Relaxed structures from a DFT study of a Si dangling bond (backed by three N) near the interface of Si3N4 on the polar faces of Al0.25Ga0.75N

They can include metastable forms and reference structures, such as a clean host or a free molecule. Learned potentials proposed many of the starting structures, and made any amorphous part.

A reaction's end (Al20FGa55H20N146Si50), relaxed in HSE06:
292
Lattice="11.4786 0 0 -0.4415 11.4701 0 -0.3003 -0.2072 23.7841" pbc="T T T"
H 7.302 10.306 0.018
N 10.197 1.203 0.472
N 0.039 6.633 0.531
N 9.174 4.41 0.676
N 6.991 1.981 0.8
N 3.832 2.716 0.829
N 0.751 3.523 0.833
N 6.095 5.014 0.771
N 2.123 8.901 0.845
N 10.562 9.683 0.826
N 4.305 11.077 0.767
N 8.303 7.372 0.92
N 5.241 8.046 0.934
N 1.635 0.417 0.955
N 3.099 5.805 0.968
N 7.472 10.419 1.006
Ga 8.745 2.497 1.243
Ga 10.139 7.859 1.331
Al 9.252 10.97 1.318
Ga 6.539 0.271 1.418
Ga 3.363 0.893 1.432
Al 0.405 1.68 1.354
Ga 5.684 3.181 1.41
Ga 10.953 4.874 1.392
Ga 7.839 5.574 1.448
Ga 1.788 7.052 1.373
Al 0.838 10.19 1.422
Ga 2.578 4.094 1.458
Al 4.763 6.27 1.456
Ga 6.986 8.631 1.548
Ga 3.9 9.332 1.497
N 9.227 10.938 3.235
N 0.357 1.757 3.271
N 8.792 2.515 3.252
N 10.964 4.847 3.306
N 10.102 7.841 3.292
N 0.861 10.076 3.329
N 6.527 0.204 3.368
N 3.494 0.955 3.38
N 5.661 3.319 3.362
N 2.575 4.052 3.405
N 7.826 5.546 3.369
N 4.827 6.326 3.377
N 1.732 7.113 3.371
N 3.896 9.322 3.423
N 6.95 8.613 3.456
Ga 1.687 0.447 3.914
Ga 10.098 1.242 3.94
Ga 6.999 2.01 3.929
Al 3.041 5.828 3.917
Ga 10.546 9.647 3.93
Ga 3.901 2.753 3.991
Ga 0.802 3.521 3.964
Ga 9.204 4.286 3.951
Al 6.088 5.055 3.978
Ga -0.034 6.608 3.991
Ga 8.331 7.342 3.979
Al 5.215 8.078 4.014
Al 2.138 8.854 3.998
Ga 7.454 10.434 3.97
Ga 4.345 11.143 4.034
N 2.998 5.842 5.846
N 1.694 0.46 5.889
N 10.097 1.226 5.893
N 6.988 1.956 5.901
N 3.894 2.749 5.931
N 0.774 3.543 5.918
N 9.252 4.299 5.9
N 6.108 5.041 5.861
N -0.032 6.558 5.941
N 8.335 7.359 5.915
N 5.192 8.128 5.893
N 2.163 8.851 5.898
N 10.535 9.65 5.881
N 7.423 10.454 5.921
N 4.369 11.129 5.985
Al 6.548 0.212 6.532
Ga 8.762 2.497 6.512
Ga 5.668 3.257 6.533
Ga 2.569 4.051 6.521
Al 10.983 4.801 6.523
Ga 7.874 5.556 6.498
Ga 4.773 6.319 6.514
Al 1.722 7.092 6.489
Ga 10.113 7.873 6.533
Ga 6.975 8.643 6.504
Al 3.895 9.364 6.522
Ga 0.831 10.146 6.546
Ga 9.211 10.916 6.543
Ga 3.453 0.963 6.563
Ga 0.385 1.736 6.555
N 6.537 0.215 8.435
N 10.992 4.789 8.418
N 7.827 5.551 8.433
N 1.726 7.093 8.38
N 6.946 8.625 8.448
N 3.922 9.327 8.412
N 3.423 0.999 8.524
N 0.417 1.699 8.526
N 8.758 2.5 8.454
N 5.631 3.282 8.49
N 2.611 4.006 8.481
N 4.826 6.313 8.473
N 10.106 7.909 8.474
N 0.846 10.189 8.518
N 9.211 10.913 8.494
Ga 9.199 4.309 9.028
Ga -0.039 6.601 9.024
Ga 8.313 7.358 9.015
Al 5.222 8.088 9.027
Ga 10.088 1.234 9.107
Ga 6.981 1.997 9.091
Al 3.897 2.756 9.101
Ga 0.843 3.514 9.129
Al 6.106 5.031 9.05
Ga 3.021 5.813 9.089
Ga 2.154 8.856 9.107
Ga 7.427 10.407 9.084
Ga 4.31 11.132 9.063
Al 1.717 0.452 9.165
Ga 10.559 9.692 9.189
N 6.127 4.999 10.944
N -0.019 6.64 10.948
N 8.342 7.379 10.923
N 5.211 8.083 10.915
N 3.902 2.764 11.001
N 9.195 4.312 10.951
N 2.964 5.841 11.036
N 7.43 10.41 11.048
N 4.265 11.045 11.003
N 1.686 0.45 11.088
N 10.068 1.294 11.05
N 7.038 1.98 11.061
N 0.819 3.495 11.126
N 2.177 8.805 11.075
N 10.556 9.753 11.208
Ga 10.968 4.864 11.525
Ga 6.464 0.167 11.591
Al 0.353 1.707 11.645
Al 8.786 2.578 11.576
Ga 5.668 3.227 11.627
Ga 7.86 5.618 11.58
Ga 4.782 6.27 11.557
Ga 10.097 7.898 11.601
Ga 6.982 8.593 11.563
Al 3.925 9.263 11.599
Ga 3.474 0.964 11.703
Al 1.668 7.071 11.674
Ga 2.603 4.057 11.78
Ga 9.131 11.026 11.753
Ga 0.941 10.116 11.864
H 0.236 1.507 13.223
H 3.706 1.119 13.285
N 6.095 0.027 13.424
N 8.943 2.945 13.382
N 6.974 8.273 13.45
N 10.796 5.199 13.452
N 8.076 5.766 13.494
N 5.008 6.102 13.454
N 1.386 7.157 13.546
N 9.985 7.811 13.493
N 4.053 8.687 13.552
N 5.57 3.139 13.732
N 2.947 4.279 13.657
N 9.019 0.006 13.808
N 1.57 9.833 13.813
H 6.54 3.394 13.945
H -0.019 4.534 13.876
Si 9.152 4.565 13.928
H 4.259 9.619 13.943
Si 8.39 7.408 14.005
Si 5.484 7.612 14.04
Si -0.22 6.84 14.112
Si 4.547 4.652 14.215
H 0.45 2.65 14.305
Si 2.378 8.347 14.312
H 9.313 10.983 14.363
Si 5.61 1.356 14.454
Si 6.954 11.198 14.487
Si 8.842 1.728 14.567
N 0.554 3.391 15.008
Si 2.172 3.908 15.124
Si 0.898 10.607 15.109
N 7.263 1.393 15.15
N 1.528 0.808 15.379
N 10.674 10.657 15.53
N 9.204 4.318 15.595
N 3.368 2.747 15.706
N 8.459 7.856 15.711
N 4.66 0.48 15.769
N 10.101 1.841 15.766
N 5.684 7.658 15.751
N 6.584 10.184 15.784
N 4.696 4.84 15.947
N -0.391 6.792 15.864
Si 10.617 3.462 16.024
N 2.803 8.051 16.003
Si -0.095 0.813 16.134
Si 3.025 1.187 16.143
H 9.04 5.108 16.202
N 1.94 5.258 16.25
Si 7.03 8.595 16.286
Si 9.802 7.587 16.745
Si 4.368 7.935 16.743
N 1.281 10.026 16.747
Si 4.528 3.35 16.842
Si 5.267 10.872 16.774
H 6.408 2.063 16.924
Si 0.486 5.755 17.003
Si 3.433 5.4 17.054
Si -0.368 10.204 17.149
Si 2.506 9.166 17.443
N 4.238 9.583 17.371
N 11.064 4.219 17.466
N 5.684 2.367 17.58
H 6.81 6.058 17.692
N 2.592 1.362 17.789
N 10.296 8.92 17.786
N -0.145 0.32 17.858
N 9.4 6.436 17.94
N 4.045 6.71 17.947
N 6.843 0.128 18.027
N 7.082 8.779 18
N 3.488 4.011 18.058
H 2.033 0.626 18.191
N 0.6 6.752 18.436
H 8.744 2.149 18.523
Si 7.929 6.003 18.648
Si 7.367 10.369 18.726
Si 2.668 2.738 18.796
Si 10.061 3.898 18.905
Si 5.906 1.286 19.006
N 9.65 2.217 18.977
N 8.354 4.44 19.201
Si 10.566 6.521 19.225
N 2.105 8.851 19.18
Si 10.364 0.692 19.274
N 8.976 10.681 19.35
Si 10.105 9.304 19.486
Si 6.498 8.136 19.56
Si 4.272 6.292 19.668
N 4.979 -0.053 19.806
N 1.293 3.037 19.822
Si 1.6 7.271 19.783
N 10.93 4.987 19.931
N 3.801 2.307 19.989
N 5.421 4.907 20.007
N 2.561 5.868 20.123
N 7.495 6.872 20.095
N 4.888 7.946 20.095
N 6.394 2.491 20.221
N 9.894 7.781 20.167
N 6.64 9.763 20.165
Si 7.095 4.066 20.284
N 2.136 0.325 20.357
N -0.028 9.896 20.436
Si 1.717 10.069 20.42
Si 1.124 4.666 20.465
Si 4.892 3.376 20.601
Si 4.783 9.747 20.644
Si 3.77 0.739 20.652
Si 1.127 1.606 20.903
N 10.988 0.942 20.998
H -0.385 10.708 20.952
Si 8.686 7.383 21.316
H 0.146 8.226 21.346
N 0.692 7.367 21.397
N 3.14 9.896 21.512
Si 7.261 10.098 21.763
N 8.373 0.282 22.017
N 7.34 4.329 22.035
N 0.77 4.832 22.18
N 9.539 6.033 22.21
N 8.203 8.753 22.173
N 5.531 10.157 22.247
H 7.567 0.831 22.332
N 4.067 0.944 22.33
N 4.516 3.646 22.266
Si 9.81 1.258 22.374
N 1.668 2.304 22.392
N 10.105 3.038 22.381
F 5.443 6.215 22.443
Si -0.172 6.242 22.49
Si 8.958 4.41 22.688
Si 5.782 4.692 22.82
Si 4.052 10.83 22.8
Si 3.42 2.413 22.892
Si 0.367 3.353 22.894
H 1.893 8.683 23.61
H 10.212 9.459 23.588
H 7.943 7.322 23.694
H 4.974 7.862 23.699
